Relaxed structures from a DFT study of an adatom of Y on free-standing monolayer InSe

They can include metastable forms and reference structures, such as a clean host or a free molecule. Learned potentials proposed many of the starting structures, and made any amorphous part.

A slab (In72Se72Y, net moment 1 μB), relaxed in r2SCAN+rVV10:
145
Lattice="24.0428 0 0 -12.0214 20.8217 0 0 0 21" pbc="T T F"
Se 3.999 2.308 6.912
Se 20.015 2.333 6.899
Se 1.986 5.797 6.946
Se 16.022 9.25 6.95
Se 7.972 16.163 6.881
Se 12.029 16.166 6.899
Se -6.008 19.642 6.946
Se 5.963 19.643 6.88
Se 7.981 2.31 7.027
Se 11.996 2.312 6.972
Se 16.013 2.311 6.967
Se -2.004 5.787 6.964
Se 5.992 5.756 7.026
Se 9.999 5.772 6.98
Se 14.009 5.779 6.96
Se 18.023 5.788 6.965
Se -0.003 9.245 6.99
Se 8.001 9.231 6.973
Se 12.01 9.242 6.96
Se -4.008 9.257 6.956
Se 4.001 9.252 6.968
Se -6.008 12.721 6.956
Se -2.004 12.724 6.966
Se 1.997 12.718 6.963
Se 6.001 12.709 6.958
Se 10.008 12.711 6.967
Se 14.025 12.714 6.965
Se -8.011 16.192 6.965
Se -4.016 16.195 6.991
Se -0.008 16.191 6.963
Se 3.993 16.186 6.962
Se -2.008 19.66 6.969
Se 1.986 19.663 6.957
Se 10.034 19.673 7.138
Se -0.03 2.133 7.332
Se -10.188 19.728 7.333
In 4.03 0.012 8.205
In 19.947 0.013 8.212
In 2.026 3.483 8.205
In 14.013 3.466 8.237
In 18.037 3.459 8.225
In 21.964 3.478 8.243
In 3.979 6.949 8.25
In 12.012 6.934 8.242
In 16.016 6.939 8.23
In 20.028 6.945 8.234
In -2.013 10.413 8.243
In 2.002 10.414 8.248
In 6.007 10.41 8.243
In 10.009 10.401 8.237
In 14.018 10.4 8.23
In 18.024 10.405 8.226
In -4.01 13.87 8.244
In 0 13.88 8.241
In 4.005 13.876 8.235
In 8.001 13.897 8.219
In 12.014 13.89 8.226
In 16.029 13.871 8.235
In -2 17.347 8.249
In 9.986 17.267 8.212
In 13.995 17.281 8.244
In 1.999 17.351 8.235
In 6.022 17.357 8.197
In -0.002 20.818 8.243
In 4.015 20.801 8.219
In 5.948 3.433 8.276
In 10.009 3.468 8.266
In -0.011 6.928 8.261
In 8.009 6.933 8.266
In -6.027 17.347 8.261
In -4.014 20.792 8.25
In 11.828 20.709 8.924
In 4.218 0 10.96
In 20.045 0.058 11.011
In 10.016 3.473 11.049
In 14.01 3.469 11.02
In 18.008 3.48 11.016
In 21.812 3.584 11.008
In 2.109 3.652 10.959
In 8.016 6.937 11.049
In 12.014 6.936 11.029
In 16.011 6.945 11.013
In -4.032 6.983 11.022
In 4.016 7.009 11.035
In -2.008 10.424 11.027
In 2.012 10.433 11.033
In 6.028 10.443 11.027
In 10.01 10.398 11.021
In 14.021 10.392 11.013
In 18.024 10.406 11.012
In -7.989 13.837 11.023
In -3.998 13.869 11.028
In 0.013 13.888 11.026
In 4.024 13.894 11.018
In 8.027 13.923 11.007
In 12.018 13.854 11.017
In 14.01 17.097 11.009
In -1.979 17.346 11.033
In 10.073 17.33 11.012
In 2.024 17.358 11.018
In 6.06 17.379 10.99
In -3.942 20.793 11.035
In 0.038 20.819 11.027
In 4.051 20.811 11.007
In 5.999 3.463 11.084
In -0.01 6.949 11.052
In -6.007 17.338 11.053
In 10.715 20.067 11.554
Se -0.001 2.585 12.054
Se -9.781 19.527 12.054
Se 8.004 2.294 12.321
Se 12.016 2.308 12.313
Se 16.012 2.307 12.282
Se 5.989 5.784 12.321
Se 10.015 5.782 12.327
Se 14.018 5.78 12.299
Se 18.013 5.805 12.287
Se -2.041 5.852 12.337
Se 12.015 9.248 12.3
Se -4.017 9.28 12.307
Se 0.002 9.275 12.301
Se 4.028 9.304 12.32
Se 8.007 9.25 12.313
Se 16.025 9.251 12.295
Se -5.992 12.701 12.308
Se -1.989 12.732 12.307
Se 2.018 12.744 12.305
Se 10.005 12.712 12.283
Se 14.034 12.696 12.288
Se 6.031 12.751 12.297
Se -7.973 16.127 12.338
Se -3.987 16.185 12.301
Se 0.025 16.196 12.306
Se 4.046 16.216 12.27
Se 8.042 16.225 12.301
Se -1.949 19.656 12.32
Se 2.038 19.667 12.297
Se 6.051 19.673 12.301
Se 3.905 2.254 12.408
Se 19.96 2.351 12.383
Se 2.04 5.878 12.354
Se 12.017 16.11 12.384
Se -5.91 19.648 12.355
Y 1.296 0.747 13.479
Se 11.146 20.315 14.12

A slab (In72Se72Y, net moment 1 μB), relaxed in HSE06:
145
Lattice="24.2335 0 0 -12.1167 20.9868 0 0 0 21" pbc="T T F"
Se 4.017 2.318 6.948
Se 20.183 2.358 6.908
Se 14.119 5.826 6.945
Se 18.168 5.835 6.949
Se -4.037 9.331 6.943
Se 12.105 9.314 6.945
Se 16.15 9.324 6.933
Se -6.054 12.825 6.944
Se 6.051 12.81 6.944
Se 14.138 12.815 6.95
Se 4.027 16.316 6.947
Se 8.041 16.294 6.876
Se 12.134 16.299 6.908
Se 2.003 19.822 6.943
Se 6.016 19.803 6.876
Se 8.038 2.331 7.025
Se 12.087 2.333 6.962
Se 16.141 2.333 6.952
Se -2.015 5.827 6.974
Se 2.001 5.834 6.959
Se 6.038 5.795 7.025
Se 10.075 5.817 6.971
Se -0.002 9.316 6.983
Se 4.033 9.321 6.96
Se 8.065 9.301 6.962
Se -2.019 12.825 6.954
Se 2.014 12.819 6.952
Se 10.092 12.812 6.953
Se -8.078 16.328 6.975
Se -4.05 16.327 6.983
Se -0.008 16.321 6.952
Se -6.064 19.802 6.96
Se -2.028 19.818 6.961
Se 10.127 19.837 7.146
Se -0.028 2.144 7.356
Se -10.274 19.89 7.356
In 4.055 0.002 8.216
In 20.114 0.014 8.181
In 2.03 3.511 8.215
In 10.086 3.496 8.238
In 14.123 3.495 8.201
In 18.176 3.493 8.195
In 22.149 3.504 8.241
In -0.01 6.988 8.244
In 4.014 7.002 8.228
In 8.071 6.986 8.238
In 12.106 6.989 8.207
In 16.143 6.996 8.192
In 20.184 7.002 8.203
In -2.028 10.496 8.212
In 2.019 10.497 8.218
In 6.055 10.492 8.209
In 10.089 10.483 8.201
In 14.131 10.482 8.192
In 18.168 10.489 8.189
In -4.041 13.982 8.212
In 0 13.991 8.207
In 4.039 13.987 8.199
In 8.068 14.003 8.184
In 12.114 13.994 8.195
In 16.156 13.979 8.204
In 10.069 17.41 8.182
In 14.109 17.429 8.241
In -6.07 17.484 8.245
In -2.017 17.486 8.218
In 2.016 17.49 8.199
In 6.068 17.494 8.166
In -4.046 20.961 8.228
In -0.003 20.984 8.209
In 4.044 20.972 8.184
In 5.993 3.459 8.262
In 11.918 20.872 8.945
In 12.154 -0.002 11.006
In 20.18 0.069 10.994
In 10.095 3.501 11.036
In 14.121 3.499 10.999
In 18.145 3.518 10.999
In 22.004 3.614 11.021
In 2.104 3.696 10.981
In -0.01 7.017 11.05
In 8.08 6.992 11.036
In 12.109 6.991 11.007
In 16.137 7.003 10.989
In 20.164 7.045 11.004
In 4.053 7.072 11.025
In -2.024 10.51 11.01
In 2.029 10.519 11.017
In 6.076 10.526 11.006
In 10.091 10.479 10.999
In 14.134 10.473 10.989
In 18.168 10.489 10.989
In 16.183 13.939 11.004
In -4.027 13.979 11.01
In 0.014 13.999 11.006
In 4.056 14.006 10.997
In 8.09 14.024 10.986
In 12.119 13.954 11
In 14.132 17.249 11.021
In 10.15 17.442 10.995
In -1.992 17.484 11.017
In 2.041 17.496 10.997
In 6.104 17.515 10.973
In -7.866 20.96 10.982
In -3.966 20.961 11.026
In 4.073 20.981 10.986
In 6.048 3.492 11.084
In -6.044 17.469 11.05
In 10.751 20.197 11.588
Se 16.137 2.329 12.242
Se 0.001 2.712 12.161
Se 18.151 5.858 12.249
Se 10.085 12.81 12.242
Se 14.149 12.789 12.25
Se 4.075 16.344 12.23
Se -9.769 19.632 12.163
Se 8.072 2.313 12.295
Se 12.113 2.327 12.272
Se 20.108 2.379 12.346
Se 6.039 5.834 12.295
Se 10.097 5.829 12.289
Se 14.128 5.828 12.256
Se -2.068 5.917 12.305
Se 2.064 5.953 12.333
Se 8.072 9.327 12.272
Se 12.112 9.321 12.256
Se 16.152 9.325 12.251
Se -4.05 9.359 12.267
Se 0.002 9.362 12.27
Se 4.063 9.386 12.284
Se -6.036 12.799 12.267
Se -2.003 12.835 12.268
Se 2.036 12.849 12.264
Se 6.077 12.851 12.255
Se -8.026 16.237 12.305
Se 12.114 16.224 12.347
Se -4.008 16.307 12.271
Se 0.029 16.325 12.264
Se 8.098 16.341 12.26
Se -5.93 19.797 12.333
Se -1.957 19.812 12.284
Se 2.051 19.824 12.255
Se 6.084 19.829 12.26
Se 3.924 2.266 12.387
Y 1.3 0.753 13.418
Se 11.263 20.498 14.124

A slab (In72Se72Y, charge +2, net moment 1 μB), relaxed in HSE06:
145
Lattice="24.2335 0 0 -12.1167 20.9868 0 0 0 21" pbc="T T F"
Se 0 2.437 7.186
Se -10.01 19.774 7.187
Se 10.01 19.774 7.187
Se 4.057 2.346 7.303
Se 8.087 2.338 7.313
Se 12.117 2.335 7.315
Se 16.148 2.338 7.313
Se 20.177 2.346 7.303
Se 6.065 5.839 7.312
Se 10.1 5.835 7.313
Se 14.134 5.835 7.313
Se 18.169 5.839 7.312
Se -2.026 5.857 7.314
Se 2.027 5.857 7.314
Se -4.04 9.338 7.312
Se 0 9.341 7.313
Se 4.04 9.339 7.312
Se 8.078 9.332 7.314
Se 12.117 9.329 7.313
Se 16.157 9.332 7.314
Se -6.053 12.826 7.313
Se -2.018 12.83 7.317
Se 2.019 12.83 7.317
Se 6.054 12.826 7.313
Se 10.096 12.821 7.312
Se 14.138 12.821 7.312
Se -8.061 16.309 7.315
Se -4.031 16.323 7.314
Se 0 16.326 7.317
Se 4.032 16.323 7.314
Se 8.062 16.309 7.315
Se 12.117 16.308 7.304
Se -6.034 19.82 7.315
Se -2.013 19.822 7.314
Se 2.014 19.822 7.314
Se 6.035 19.82 7.315
In 0 0.005 8.105
In 4.066 0.007 8.506
In 20.169 0.007 8.506
In -2.035 3.524 8.505
In 2.036 3.523 8.505
In -10.086 17.469 8.507
In 10.087 17.469 8.507
In 8.108 0.013 8.57
In 12.117 0.007 8.572
In 16.127 0.013 8.57
In 6.092 3.521 8.564
In 10.109 3.511 8.57
In 14.125 3.511 8.571
In 18.142 3.521 8.564
In 0 7.025 8.564
In 4.062 7.021 8.568
In 8.092 7.005 8.57
In 12.117 7 8.571
In 16.143 7.005 8.57
In 20.172 7.021 8.569
In -6.061 10.496 8.571
In -2.022 10.504 8.572
In 2.022 10.504 8.572
In 6.062 10.496 8.571
In 10.099 10.483 8.57
In 14.135 10.483 8.57
In -4.034 13.99 8.572
In 0 13.995 8.573
In 4.035 13.99 8.572
In 8.072 13.965 8.569
In 12.117 13.957 8.563
In 16.163 13.965 8.569
In -6.036 17.48 8.565
In -2.012 17.492 8.573
In 2.013 17.492 8.573
In 6.037 17.48 8.565
In 0 0.018 10.908
In 4.164 0.07 11.314
In 20.07 0.069 11.314
In 2.138 3.577 11.313
In 22.096 3.577 11.313
In 10.092 17.352 11.314
In 14.142 17.352 11.314
In 8.12 0.014 11.37
In 12.117 0.007 11.374
In 16.114 0.014 11.37
In 6.123 3.539 11.368
In 10.114 3.513 11.373
In 14.12 3.513 11.373
In 18.112 3.539 11.368
In 0 7.022 11.361
In 4.069 7.032 11.369
In 8.096 7.008 11.372
In 12.117 7 11.373
In 16.139 7.008 11.372
In 20.165 7.031 11.369
In -6.061 10.496 11.373
In -2.02 10.504 11.373
In 2.021 10.504 11.373
In 6.062 10.496 11.373
In 10.099 10.477 11.372
In 14.136 10.477 11.372
In 12.117 13.92 11.368
In -4.034 13.991 11.373
In 0 13.995 11.373
In 4.034 13.991 11.373
In 8.067 13.954 11.37
In 16.168 13.954 11.369
In -6.039 17.482 11.361
In -2.013 17.491 11.374
In 2.014 17.491 11.374
In 6.04 17.482 11.362
Se 4.06 2.348 12.62
Se 8.092 2.338 12.636
Se 12.117 2.335 12.635
Se 16.142 2.338 12.636
Se 20.175 2.348 12.62
Se 0 2.453 12.615
Se -2.03 5.843 12.613
Se 2.031 5.843 12.613
Se 6.067 5.845 12.635
Se 10.101 5.836 12.634
Se 14.133 5.836 12.634
Se 18.167 5.845 12.636
Se -4.039 9.34 12.636
Se 0 9.33 12.63
Se 4.04 9.34 12.636
Se 8.077 9.332 12.634
Se 12.117 9.328 12.634
Se 16.157 9.332 12.634
Se -6.052 12.825 12.637
Se -2.018 12.83 12.632
Se 2.019 12.83 12.632
Se 6.053 12.825 12.637
Se 10.093 12.816 12.636
Se 14.141 12.816 12.636
Se -8.076 16.313 12.615
Se -4.04 16.328 12.631
Se 0 16.326 12.633
Se 4.041 16.328 12.632
Se 8.076 16.313 12.615
Se 12.117 16.302 12.62
Se -10.001 19.769 12.608
Se -6.046 19.83 12.615
Se -2.012 19.821 12.637
Se 2.013 19.821 12.637
Se 6.046 19.83 12.615
Se 10 19.768 12.609
Y 0 0.004 13.814

A slab (In72Se72Y, charge +2, net moment 1 μB), relaxed in HSE06:
145
Lattice="24.2335 0 0 -12.1167 20.9868 0 0 0 21" pbc="T T F"
Se 0.003 2.433 7.186
Se -10.007 19.77 7.189
Se 10.013 19.771 7.184
Se 4.056 2.339 7.313
Se 8.088 2.334 7.319
Se 12.118 2.331 7.324
Se 16.148 2.336 7.319
Se 20.178 2.344 7.304
Se 6.066 5.835 7.32
Se 10.102 5.831 7.323
Se 14.136 5.832 7.325
Se 18.169 5.838 7.322
Se -2.026 5.854 7.324
Se 2.027 5.852 7.323
Se -4.037 9.335 7.329
Se 0 9.337 7.328
Se 4.04 9.334 7.324
Se 8.079 9.327 7.324
Se 12.12 9.324 7.324
Se 16.159 9.328 7.33
Se -6.049 12.82 7.328
Se -2.016 12.825 7.336
Se 2.018 12.825 7.332
Se 6.054 12.821 7.321
Se 10.098 12.816 7.319
Se 14.142 12.814 7.321
Se -8.058 16.304 7.326
Se -4.029 16.316 7.328
Se 0.001 16.319 7.332
Se 4.031 16.317 7.319
Se 8.063 16.304 7.313
Se 12.122 16.302 7.305
Se -6.034 19.814 7.325
Se -2.011 19.816 7.323
Se 2.015 19.817 7.321
Se 6.036 19.816 7.313
In 0.003 0.001 8.107
In 4.066 0.001 8.517
In 20.171 0.003 8.501
In -2.032 3.517 8.507
In 2.034 3.518 8.514
In -10.085 17.466 8.512
In 10.089 17.465 8.502
In 8.109 0.009 8.577
In 12.119 0.003 8.58
In 16.129 0.009 8.573
In 6.093 3.516 8.57
In 10.11 3.506 8.58
In 14.126 3.507 8.58
In 18.144 3.518 8.569
In 0.002 7.02 8.575
In 4.063 7.015 8.577
In 8.092 7 8.58
In 12.118 6.995 8.584
In 16.144 7.001 8.585
In 20.173 7.016 8.581
In -6.059 10.492 8.588
In -2.02 10.499 8.591
In 2.023 10.499 8.587
In 6.063 10.492 8.58
In 10.101 10.479 8.58
In 14.136 10.479 8.584
In -4.033 13.986 8.591
In 0.002 13.991 8.593
In 4.036 13.986 8.582
In 8.073 13.963 8.572
In 12.12 13.952 8.568
In 16.164 13.96 8.58
In -6.034 17.476 8.577
In -2.011 17.487 8.587
In 2.015 17.487 8.582
In 6.039 17.477 8.563
In 0.014 0.004 10.912
In 4.165 0.058 11.326
In 20.07 0.071 11.309
In 2.137 3.573 11.322
In 22.095 3.576 11.317
In 10.098 17.346 11.309
In 14.149 17.349 11.322
In 8.123 0.01 11.377
In 12.12 0.003 11.382
In 16.118 0.011 11.373
In 6.122 3.533 11.374
In 10.115 3.508 11.382
In 14.121 3.509 11.382
In 18.114 3.535 11.373
In 0.003 7.018 11.371
In 4.07 7.026 11.378
In 8.096 7.004 11.382
In 12.118 6.995 11.386
In 16.14 7.005 11.387
In 20.166 7.027 11.381
In -6.059 10.491 11.39
In -2.018 10.499 11.393
In 2.023 10.5 11.388
In 6.064 10.493 11.382
In 10.1 10.474 11.382
In 14.137 10.474 11.387
In 12.12 13.919 11.373
In 16.171 13.948 11.38
In -4.031 13.987 11.392
In 0.003 13.991 11.393
In 4.037 13.988 11.384
In 8.069 13.953 11.373
In -6.035 17.477 11.373
In -2.01 17.486 11.389
In 2.017 17.487 11.384
In 6.043 17.479 11.359
Se 4.059 2.341 12.625
Se 8.092 2.334 12.644
Se 12.118 2.331 12.643
Se 16.145 2.333 12.642
Se 20.176 2.344 12.624
Se -0.001 2.449 12.621
Se -2.028 5.837 12.623
Se 2.032 5.838 12.624
Se 6.068 5.839 12.644
Se 10.101 5.831 12.645
Se 14.134 5.83 12.647
Se 18.168 5.838 12.647
Se 0.003 9.324 12.647
Se 4.044 9.334 12.647
Se 8.079 9.328 12.643
Se 12.117 9.324 12.647
Se 16.157 9.327 12.649
Se 2.024 12.826 12.647
Se 6.057 12.823 12.644
Se 10.094 12.815 12.641
Se 14.141 12.814 12.646
Se -8.071 16.307 12.624
Se -4.037 16.324 12.647
Se 0.005 16.324 12.647
Se 4.048 16.327 12.638
Se 8.081 16.315 12.615
Se 12.12 16.302 12.623
Se -9.982 19.753 12.638
Se -6.039 19.825 12.625
Se -2.009 19.819 12.647
Se 2.019 19.819 12.644
Se 6.053 19.826 12.615
Se 10.016 19.774 12.591
Se -4.038 9.333 12.653
Se -6.051 12.82 12.653
Se -2.016 12.825 12.652
Y 0.013 0 13.816

A slab (In72Se72Y, charge +1), relaxed in HSE06:
145
Lattice="24.2335 0 0 -12.1167 20.9868 0 0 0 21" pbc="T T F"
Se 0.009 2.514 7.213
Se -9.934 19.731 7.218
Se 10.053 19.79 7.445
Se 4.071 2.345 7.46
Se 8.112 2.337 7.492
Se 12.143 2.329 7.539
Se -2.031 5.846 7.523
Se 6.083 5.85 7.493
Se 10.12 5.838 7.526
Se 2.043 5.885 7.48
Se -4.043 9.324 7.541
Se 0.001 9.346 7.515
Se 8.093 9.345 7.54
Se 4.054 9.353 7.516
Se -6.059 12.817 7.542
Se -2.015 12.823 7.537
Se 2.032 12.836 7.547
Se -8.068 16.3 7.529
Se -4.018 16.307 7.516
Se 0.02 16.321 7.547
Se -5.995 19.806 7.482
Se -1.985 19.813 7.515
Se 16.172 2.329 7.559
Se 20.195 2.261 7.645
Se 14.148 5.828 7.551
Se 18.178 5.806 7.562
Se 12.125 9.333 7.553
Se 16.156 9.324 7.56
Se 6.069 12.846 7.553
Se 10.108 12.836 7.564
Se 14.12 12.834 7.565
Se 4.06 16.33 7.575
Se 2.047 19.811 7.551
Se 8.117 16.359 7.701
Se 12.061 16.353 7.65
Se 6.113 19.829 7.701
In 0.154 0.089 8.217
In 2.011 3.517 8.627
In -8.061 20.963 8.628
In -1.966 3.492 8.703
In 6.097 3.515 8.726
In 0.007 7.016 8.749
In -10.073 17.535 8.711
In 8.121 0.008 8.751
In 16.143 0.014 8.836
In 10.12 3.505 8.772
In 14.149 3.499 8.807
In 18.167 3.491 8.839
In 4.071 7.021 8.752
In 8.099 7.005 8.773
In 12.129 6.998 8.799
In 16.16 6.991 8.812
In 20.185 7.001 8.799
In -6.056 10.49 8.805
In -2.019 10.493 8.788
In 2.027 10.497 8.78
In 6.068 10.506 8.79
In 10.109 10.497 8.81
In 14.138 10.493 8.814
In -4.034 13.984 8.788
In 0.003 13.988 8.797
In 4.045 13.993 8.819
In 8.088 13.967 8.839
In 12.112 13.982 8.844
In 16.16 13.973 8.802
In -6.032 17.478 8.752
In -2.008 17.486 8.78
In 2.029 17.486 8.819
In 0.02 20.982 8.789
In 6.039 17.473 8.899
In 10.107 17.599 8.931
In 8.183 20.934 8.929
In 11.92 20.846 10.93
In 4.109 0.048 11.443
In 2.099 3.521 11.441
In 8.101 0.009 11.549
In 6.115 3.525 11.526
In 22.181 3.499 11.517
In 0.004 6.993 11.545
In 4.061 7 11.55
In -6.051 17.485 11.548
In 14.132 17.454 11.527
In 16.08 0.008 11.624
In 10.112 3.504 11.573
In 14.135 3.502 11.609
In 18.143 3.49 11.637
In 8.095 6.998 11.573
In 12.124 6.995 11.599
In 16.156 6.992 11.614
In 20.183 6.994 11.597
In -6.056 10.488 11.605
In -2.022 10.483 11.588
In 2.014 10.477 11.581
In 6.05 10.474 11.59
In 10.104 10.484 11.612
In 14.137 10.49 11.616
In 8.052 13.916 11.627
In -4.043 13.985 11.589
In -0.012 13.979 11.595
In 4.022 13.97 11.622
In 12.099 13.963 11.642
In 16.155 13.971 11.599
In -2.03 17.484 11.581
In 1.998 17.477 11.621
In -0.015 20.981 11.589
In 6 17.449 11.688
In 10.026 17.549 11.783
In 8.093 20.89 11.782
Se 4.054 2.335 12.738
Se 0.045 2.349 12.758
Se 8.081 2.333 12.814
Se 12.109 2.328 12.844
Se -2.004 5.798 12.802
Se 2.031 5.794 12.768
Se 6.065 5.823 12.814
Se 10.099 5.826 12.84
Se -0.003 9.298 12.832
Se 4.029 9.301 12.837
Se 8.074 9.315 12.845
Se -2.032 12.812 12.847
Se -8.088 16.339 12.806
Se -4.058 16.326 12.833
Se -10.025 19.832 12.786
Se -6.072 19.841 12.768
Se -2.04 19.817 12.836
Se 16.137 2.333 12.898
Se 20.229 2.33 12.855
Se 14.136 5.83 12.865
Se 18.182 5.825 12.875
Se -4.034 9.316 12.855
Se 12.121 9.319 12.867
Se 16.161 9.325 12.864
Se -6.058 12.824 12.857
Se 1.996 12.795 12.853
Se 6.026 12.778 12.882
Se 10.093 12.802 12.901
Se 14.141 12.827 12.879
Se 8.021 16.223 12.895
Se -0.031 16.309 12.853
Se 3.979 16.283 12.915
Se 12.136 16.352 12.859
Se 1.968 19.809 12.881
Se 5.946 19.814 12.892
Se 9.503 19.476 13.59
Y 11.852 20.812 13.787

A slab (In72Se72Y, charge +1, net moment 2 μB), relaxed in HSE06:
145
Lattice="24.2335 0 0 -12.1167 20.9868 0 0 0 21" pbc="T T F"
Se 0.038 2.351 7.128
Se 20.161 2.353 7.13
Se 10.101 19.779 7.128
Se 4.072 2.328 7.2
Se 8.087 2.33 7.219
Se 12.11 2.33 7.219
Se 16.124 2.327 7.198
Se 6.067 5.834 7.221
Se 10.098 5.83 7.221
Se 14.129 5.834 7.22
Se -2.018 5.894 7.156
Se 2.033 5.858 7.201
Se 18.163 5.86 7.198
Se -4.041 9.348 7.212
Se 0.005 9.347 7.212
Se 4.043 9.334 7.219
Se 8.08 9.326 7.221
Se 12.116 9.326 7.221
Se 16.153 9.334 7.218
Se -6.054 12.826 7.218
Se -2.018 12.831 7.216
Se 2.018 12.826 7.219
Se 6.055 12.819 7.219
Se 10.098 12.816 7.22
Se 14.142 12.818 7.218
Se -8.059 16.308 7.211
Se -4.031 16.319 7.216
Se -0.004 16.319 7.217
Se 4.025 16.309 7.213
Se 8.06 16.297 7.2
Se 12.137 16.296 7.199
Se -10.039 19.788 7.157
Se -6.036 19.813 7.211
Se -2.018 19.817 7.218
Se 2.002 19.813 7.213
Se 6.004 19.788 7.155
In -2.016 3.528 8.277
In -12.088 20.971 8.278
In 8.054 20.97 8.275
In 2.052 3.515 8.392
In 18.142 3.517 8.388
In -4.047 7.023 8.445
In 0.01 7.022 8.446
In -10.076 17.466 8.444
In 6.041 17.468 8.446
In 10.099 17.451 8.389
In -8.047 20.98 8.445
In 4.013 20.981 8.446
In 8.091 0 8.474
In 12.107 0 8.474
In 6.085 3.507 8.471
In 10.099 3.503 8.476
In 14.112 3.507 8.47
In 4.061 7.012 8.471
In 8.087 7 8.478
In 12.109 7 8.477
In 16.136 7.012 8.47
In -6.064 10.502 8.473
In -2.018 10.507 8.469
In 2.027 10.502 8.475
In 6.064 10.49 8.476
In 10.098 10.483 8.478
In 14.132 10.49 8.476
In -8.071 13.98 8.473
In -4.035 13.991 8.474
In 0 13.992 8.475
In 4.035 13.981 8.475
In 8.075 13.965 8.471
In 12.122 13.964 8.47
In -6.044 17.481 8.468
In -2.018 17.486 8.474
In 2.008 17.481 8.469
In -2.013 3.619 11.074
In -12.005 20.926 11.075
In 7.976 20.925 11.071
In 2.201 3.601 11.201
In 17.987 3.607 11.198
In -4.054 7.027 11.248
In 0.017 7.027 11.249
In 10.099 17.276 11.199
In -10.075 17.455 11.247
In 6.041 17.46 11.249
In -8.038 20.984 11.248
In 4.006 20.985 11.249
In 8.092 -0.001 11.275
In 12.107 -0.001 11.275
In 6.104 3.51 11.274
In 10.098 3.504 11.277
In 14.09 3.51 11.274
In 4.072 7.027 11.274
In 8.088 7.001 11.279
In 12.106 7.001 11.279
In 16.122 7.029 11.273
In -6.063 10.503 11.274
In -2.018 10.505 11.269
In 2.026 10.503 11.275
In 6.065 10.49 11.278
In 10.098 10.481 11.279
In 14.131 10.49 11.277
In 8.067 13.945 11.274
In 12.129 13.945 11.273
In -8.07 13.98 11.274
In -4.035 13.991 11.274
In -0.001 13.992 11.275
In 4.034 13.982 11.276
In -6.046 17.482 11.268
In -2.018 17.486 11.275
In 2.011 17.483 11.27
Se -0.008 2.323 12.382
Se 20.202 2.329 12.367
Se 10.102 19.83 12.373
Se 4.062 2.327 12.525
Se 8.088 2.327 12.539
Se 12.107 2.327 12.54
Se 16.133 2.328 12.525
Se -2.019 5.823 12.489
Se 2.027 5.849 12.526
Se 6.065 5.832 12.535
Se 10.098 5.829 12.539
Se 14.13 5.833 12.534
Se 18.167 5.852 12.525
Se -4.038 9.328 12.524
Se 0 9.328 12.526
Se 4.041 9.337 12.54
Se 8.079 9.327 12.539
Se 12.117 9.327 12.538
Se 16.155 9.338 12.539
Se -6.053 12.826 12.535
Se -2.018 12.825 12.532
Se 2.017 12.827 12.536
Se 6.051 12.818 12.54
Se 10.098 12.818 12.535
Se 14.146 12.818 12.539
Se -8.074 16.321 12.524
Se -4.037 16.322 12.532
Se 0.001 16.322 12.532
Se 4.04 16.323 12.526
Se 8.065 16.306 12.525
Se 12.133 16.304 12.525
Se -10.096 19.82 12.487
Se -6.054 19.818 12.525
Se -2.018 19.816 12.536
Se 2.02 19.82 12.525
Se 6.068 19.826 12.49
Y 22.206 1.165 13.872
